Relaxed structures from a DFT study of MoH2 adsorbed on Si-terminated Mo5Si3(110)

They can include metastable forms and reference structures, such as a clean host or a free molecule. Learned potentials proposed many of the starting structures, and made any amorphous part.

A slab (H2Mo31Si24), relaxed in rev-vdW-DF2 with the first 21 atoms held:
57
Lattice="10.0396 0 0 -0.743 10.012 0 0 0 22.5" pbc="T T F"
Si 9.141 0.834 6
Si 7.344 2.503 6
Si 5.547 4.172 6
Si 3.75 5.84 6
Si 1.953 7.509 6
Si 0.156 9.178 6
Mo 6.842 0.161 7.01
Mo 1.4 1.508 7.01
Mo 3.248 3.498 7.01
Mo 7.846 4.845 7.01
Mo -0.346 6.835 7.01
Mo 4.251 8.183 7.01
Si 4.121 0.834 7.129
Si 0.527 4.172 7.129
Si 6.973 7.509 7.129
Mo 8.93 2.409 8.058
Mo 5.758 2.597 8.058
Mo 5.335 5.746 8.058
Mo 2.164 5.935 8.058
Mo 1.741 9.083 8.058
Mo 8.61 9.272 8.058
Mo 5.011 0.005 9.416
Si 0.768 0.829 9.374
Si 7.445 0.839 9.411
Mo 3.228 1.66 9.416
Mo 1.407 3.351 9.436
Si 3.88 4.149 9.411
Si 7.225 4.176 9.361
Mo -0.357 4.986 9.428
Mo 7.85 6.688 9.428
Si 0.265 7.493 9.373
Si 3.621 7.502 9.375
Mo 6.089 8.326 9.436
Mo 8.964 2.416 10.741
Mo 5.794 2.636 10.72
Mo 5.34 5.781 10.741
Mo 2.169 5.872 10.729
Mo 1.708 9.047 10.716
Mo 8.547 9.272 10.729
Si 4.056 0.765 11.673
Mo 1.367 1.507 11.736
Mo 7.879 4.88 11.705
Mo -0.327 6.856 11.742
Mo 4.253 8.15 11.737
Si 0.521 4.184 11.844
Si 6.986 7.503 11.843
Mo 6.786 0.131 11.872
Mo 3.223 3.44 11.874
Si 9.142 0.822 12.793
Si 7.426 2.601 12.817
Si 5.64 4.262 12.816
Si 3.737 5.841 12.793
Si 1.952 7.487 12.761
Si 0.134 9.175 12.761
Mo 5.144 1.939 13.439
H 6.037 0.199 13.575
H 3.348 2.709 13.584

A slab (H2Mo31Si24), relaxed in rev-vdW-DF2 with the first 21 atoms held:
57
Lattice="10.0396 0 0 -0.743 10.012 0 0 0 22.5" pbc="T T F"
Si 9.141 0.834 6
Si 7.344 2.503 6
Si 5.547 4.172 6
Si 3.75 5.84 6
Si 1.953 7.509 6
Si 0.156 9.178 6
Mo 6.842 0.161 7.01
Mo 1.4 1.508 7.01
Mo 3.248 3.498 7.01
Mo 7.846 4.845 7.01
Mo -0.346 6.835 7.01
Mo 4.251 8.183 7.01
Si 4.121 0.834 7.129
Si 0.527 4.172 7.129
Si 6.973 7.509 7.129
Mo 8.93 2.409 8.058
Mo 5.758 2.597 8.058
Mo 5.335 5.746 8.058
Mo 2.164 5.935 8.058
Mo 1.741 9.083 8.058
Mo 8.61 9.272 8.058
Si 0.768 0.825 9.375
Si 7.445 0.819 9.408
Mo 3.22 1.657 9.413
Mo 1.395 3.346 9.438
Si 3.866 4.169 9.389
Si 7.227 4.186 9.362
Mo -0.362 4.985 9.433
Mo 7.851 6.695 9.428
Si 0.268 7.5 9.376
Si 3.618 7.497 9.377
Mo 6.077 8.32 9.44
Mo 4.996 0.007 9.459
Mo 8.946 2.407 10.735
Mo 5.776 2.606 10.651
Mo 2.143 5.885 10.718
Mo 1.715 9.07 10.729
Mo 8.556 9.272 10.714
Mo 5.338 5.768 10.758
Mo 1.369 1.522 11.737
Mo 7.842 4.89 11.711
Mo -0.355 6.852 11.739
Mo 4.24 8.146 11.738
Si 3.992 0.843 11.76
Mo 3.221 3.451 11.756
Si 6.97 7.511 11.836
Mo 6.747 0.166 11.935
Si 0.506 4.176 11.86
Si 9.127 0.798 12.773
Si 7.429 2.625 12.792
Si 5.558 4.152 12.84
Si 3.709 5.816 12.772
Si 1.936 7.488 12.765
Si 0.125 9.169 12.759
Mo 5.31 1.763 13.574
H 5.298 9.96 13.601
H 5.294 1.318 15.264

A slab (H2Mo31Si24), relaxed in rev-vdW-DF2 with the first 21 atoms held:
57
Lattice="10.0396 0 0 -0.743 10.012 0 0 0 22.5" pbc="T T F"
Si 9.141 0.834 6
Si 7.344 2.503 6
Si 5.547 4.172 6
Si 3.75 5.84 6
Si 1.953 7.509 6
Si 0.156 9.178 6
Mo 6.842 0.161 7.01
Mo 1.4 1.508 7.01
Mo 3.248 3.498 7.01
Mo 7.846 4.845 7.01
Mo -0.346 6.835 7.01
Mo 4.251 8.183 7.01
Si 4.121 0.834 7.129
Si 0.527 4.172 7.129
Si 6.973 7.509 7.129
Mo 8.93 2.409 8.058
Mo 5.758 2.597 8.058
Mo 5.335 5.746 8.058
Mo 2.164 5.935 8.058
Mo 1.741 9.083 8.058
Mo 8.61 9.272 8.058
Mo 5.018 -0.001 9.388
Si 0.79 0.834 9.394
Si 7.471 0.836 9.373
Mo 1.417 3.353 9.438
Si 3.884 4.166 9.398
Si 7.235 4.176 9.377
Mo -0.35 4.985 9.425
Mo 7.858 6.688 9.431
Si 0.272 7.502 9.367
Si 3.617 7.51 9.39
Mo 6.096 8.321 9.43
Mo 3.24 1.654 9.451
Mo 8.972 2.399 10.729
Mo 5.786 2.616 10.723
Mo 2.172 5.891 10.737
Mo 1.704 9.051 10.718
Mo 8.589 9.269 10.738
Mo 5.343 5.779 10.75
Mo 6.874 0.129 11.728
Si 4.294 0.782 11.699
Mo 7.842 4.829 11.743
Mo -0.332 6.806 11.728
Mo 4.308 8.19 11.738
Mo 3.226 3.463 11.793
Si 0.502 4.188 11.828
Mo 1.402 1.5 11.868
Si 7.003 7.491 11.853
Si 9.119 0.856 12.8
Si 7.35 2.504 12.759
Si 5.544 4.175 12.77
Si 3.743 5.84 12.798
Si 1.933 7.53 12.799
Si 0.033 9.086 12.814
H 2.457 2.008 13.341
Mo 2.929 0.018 13.49
H 2.217 8.371 14.257
